Relaxed crystal structures

Ba4Ru2O9 (P63/mmc), relaxed in r2SCAN:
{"group": "P6_3/mmc", "cell": {"a": 5.9, "c": 16.726}, "sites": [["Ba", "2a", 0, 0, 0], ["Ba", "2b", 0, 0, 0.25], ["Ba", "4f", "1/3", "2/3", 0.1309], ["Ru", "4f", "1/3", "2/3", 0.6677], ["O", "6h", 0.5136, 0.0272, 0.25], ["O", "12k", 0.1764, 0.3528, 0.6107]]}

Ba10Ru6O31 (P31m), relaxed in r2SCAN:
{"group": "P31m", "cell": {"a": 10.812, "c": 7.951}, "sites": [["Ba", "2b", "1/3", "2/3", 0.03], ["Ba", "2b", "1/3", "2/3", 0.5229], ["Ba", "3c", 0.765, 0, 0.283], ["Ba", "3c", 0.2899, 0, 0.7927], ["Ru", "3c", 0.3928, 0, 0.2392], ["Ru", "3c", 0.6318, 0, 0.7343], ["O", "6d", 0.5805, 0.1316, 0.2727], ["O", "6d", 0.4419, 0.8689, 0.7723], ["O", "6d", 0.3925, 0.1308, 0.0902], ["O", "6d", 0.6251, 0.867, 0.5884], ["O", "3c", 0.2963, 0, 0.4098], ["O", "3c", 0.735, 0, 0.8989], ["O", "1a", 0, 0, 0.2748]]}

Ba3Ru2O10 (P3), relaxed in r2SCAN:
{"group": "P3", "cell": {"a": 10.988, "c": 7.867}, "sites": [["Ba", "1b", "1/3", "2/3", 0.0301], ["Ba", "1b", "1/3", "2/3", 0.5295], ["Ba", "1c", "2/3", "1/3", 0.027], ["Ba", "3d", 0.707, -0.0006, 0.2797], ["Ba", "3d", 0.3164, 0.0117, 0.7668], ["Ru", "3d", 0.3754, 1.0023, 0.2276], ["Ru", "3d", 0.6398, 0.9882, 0.7405], ["O", "3d", 0.5603, 0.124, 0.2566], ["O", "3d", 0.4262, 0.8685, 0.2812], ["O", "3d", 0.4496, 0.8648, 0.7775], ["O", "3d", 0.5954, 0.1192, 0.8068], ["O", "3d", 0.3797, 0.1336, 0.0779], ["O", "3d", 0.2585, 0.8713, 0.0743], ["O", "3d", 0.6188, 0.8547, 0.5814], ["O", "3d", 0.7575, 0.1149, 0.5871], ["O", "3d", 0.2722, 0.0054, 0.3896], ["O", "3d", 0.745, 0.9787, 0.895]]}

Ba7Ru2O12 (P21212), relaxed in r2SCAN:
{"group": "P2_12_12", "cell": {"a": 7.842, "b": 9.499, "c": 9.878}, "sites": [["Ba", "2a", 0, 0, 0.1372], ["Ba", "4c", 0.1082, 0.6587, 0.4843], ["Ba", "4c", 0.2072, 0.247, 0.8451], ["Ba", "4c", 0.2396, 0.8386, 0.7672], ["Ru", "2a", 0, 0, 0.4968], ["Ru", "2b", 0, 0.5, 0.0235], ["O", "2b", 0, 0.5, 0.2385], ["O", "2b", 0, 0.5, 0.8332], ["O", "4c", 0.0027, 0.2884, 0.0372], ["O", "4c", 0.0731, 0.1334, 0.6399], ["O", "4c", 0.0733, 0.1386, 0.3575], ["O", "4c", 0.23, 0.9131, 0.5005], ["O", "4c", 0.2482, 1.001, 0.9731]]}

Ba7Ru2O12 (P21), relaxed in r2SCAN:
{"group": "P2_1", "cell": {"a": 7.614, "b": 9.726, "c": 10.09, "beta": 95.45}, "sites": [["Ba", "2a", 0.8038, 0, 0.1646], ["Ba", "2a", 0.8431, 0.6574, 0.4541], ["Ba", "2a", 0.6597, 0.3299, 0.5603], ["Ba", "2a", 0.9874, 0.1936, 0.8825], ["Ba", "2a", 0.509, 0.7574, 0.7853], ["Ba", "2a", 0.9998, 0.8416, 0.741], ["Ba", "2a", 0.506, 0.1785, 0.8493], ["Ru", "2a", 0.7411, -0.005, 0.4937], ["Ru", "2a", 0.7346, 0.447, -0.0019], ["O", "2a", 0.7434, 0.5016, 0.1994], ["O", "2a", 0.7427, 0.3909, 0.8184], ["O", "2a", 0.7527, 0.2417, 0.0529], ["O", "2a", 0.726, 0.6425, -0.0385], ["O", "2a", 0.8401, 0.0991, 0.6537], ["O", "2a", 0.6883, 0.8413, 0.6077], ["O", "2a", 0.7972, 0.1524, 0.3741], ["O", "2a", 0.6574, 0.8675, 0.3386], ["O", "2a", 0.9843, 0.9171, 0.4782], ["O", "2a", 0.5088, 0.0727, 0.5064], ["O", "2a", 1.0021, -0.0527, 0.9792], ["O", "2a", 0.5212, 0.9328, 1.0042]]}

Ba7Ru2O12 (P21212), relaxed in r2SCAN:
{"group": "P2_12_12", "cell": {"a": 10.153, "b": 10.415, "c": 6.998}, "sites": [["Ba", "2a", 0, 0, 0.0207], ["Ba", "4c", 0.0176, 0.686, 0.6541], ["Ba", "4c", 0.123, 0.3465, 0.1481], ["Ba", "4c", 0.1793, 0.0282, 0.4823], ["Ru", "4c", 0.194, 0.7551, 0.2433], ["O", "4c", 0.0277, 0.8463, 0.3283], ["O", "4c", 0.1097, 0.5932, 0.314], ["O", "4c", 0.1274, 0.7563, 0.9859], ["O", "4c", 0.1447, 0.1579, 0.819], ["O", "4c", 0.2089, 0.4202, 0.8065], ["O", "4c", 0.2433, 0.2766, 0.4794]]}

Ba3Ru2O10 (Cm), relaxed in r2SCAN:
{"group": "Cm", "cell": {"a": 10.83, "b": 18.875, "c": 8.016, "beta": 90.04}, "sites": [["Ba", "4b", 0, 0.3377, 0.028], ["Ba", "4b", 0.0053, 0.3397, 0.5342], ["Ba", "2a", 0.71, 0, 0.2722], ["Ba", "4b", 0.1465, 0.1466, 0.2798], ["Ba", "4b", 0.867, 0.145, 0.7752], ["Ru", "2a", 0.3681, 0, 0.2369], ["Ru", "4b", 0.8194, 0.1851, 0.2284], ["Ru", "2a", 0.6583, 0, 0.7319], ["Ru", "4b", 0.1917, 0.1889, 0.7269], ["O", "4b", 0.4969, 0.0649, 0.2757], ["O", "4b", 0.6593, 0.2115, 0.2751], ["O", "4b", 0.8549, 0.2782, 0.2737], ["O", "4b", 0.5483, 0.066, 0.7973], ["O", "4b", 0.3523, 0.214, 0.7803], ["O", "4b", 0.1588, 0.2832, 0.7681], ["O", "4b", 0.3101, 0.068, 0.0998], ["O", "4b", 0.7487, 0.1247, 0.0777], ["O", "4b", 0.9463, 0.192, 0.0784], ["O", "4b", 0.6992, 0.0656, 0.5689], ["O", "4b", 0.2616, 0.1354, 0.567], ["O", "4b", 0.0589, 0.1954, 0.5816], ["O", "2a", 0.2668, 0, 0.3994], ["O", "4b", 0.8765, 0.1317, 0.3835], ["O", "2a", 0.7828, 0, 0.8676], ["O", "4b", 0.1349, 0.1385, 0.8854]]}

Ba3Ru2O10 (P-1), relaxed in r2SCAN:
{"group": "P-1", "cell": {"a": 6.48, "b": 6.542, "c": 6.554, "alpha": 67.09, "beta": 79.06, "gamma": 63.61}, "sites": [["Ba", "1a", 0, 0, 0], ["Ba", "2i", 0.2923, 0.4508, 0.745], ["Ru", "2i", 0.3349, 0.219, 0.314], ["O", "2i", 0.112, 0.2535, 0.1421], ["O", "2i", 0.1269, 0.2418, 0.5359], ["O", "2i", 0.2997, 0.5326, 0.1799], ["O", "2i", 0.4312, 0.8346, 0.5035], ["O", "2i", 0.4479, 0.9162, 0.8636]]}

Ba4Ru3O15 (Cmc21), relaxed in r2SCAN:
{"group": "Cmc2_1", "cell": {"a": 18.824, "b": 10.834, "c": 8.079}, "sites": [["Ba", "8b", 0.3374, -0.0008, 0.03], ["Ba", "8b", 0.1454, 0.1308, 0.2842], ["Ru", "4a", 0, 0.3476, 0.2219], ["Ru", "8b", 0.1898, 0.8096, 0.2252], ["O", "8b", 0.0645, 0.4582, 0.2922], ["O", "8b", 0.0659, 0.3039, 0.0751], ["O", "4a", 0, 0.2257, 0.3597], ["O", "8b", 0.2137, 0.6485, 0.28], ["O", "8b", 0.2848, 0.8411, 0.2587], ["O", "8b", 0.1361, 0.7413, 0.0658], ["O", "8b", 0.1945, 0.9451, 0.0846], ["O", "8b", 0.1408, 0.8668, 0.3851]]}
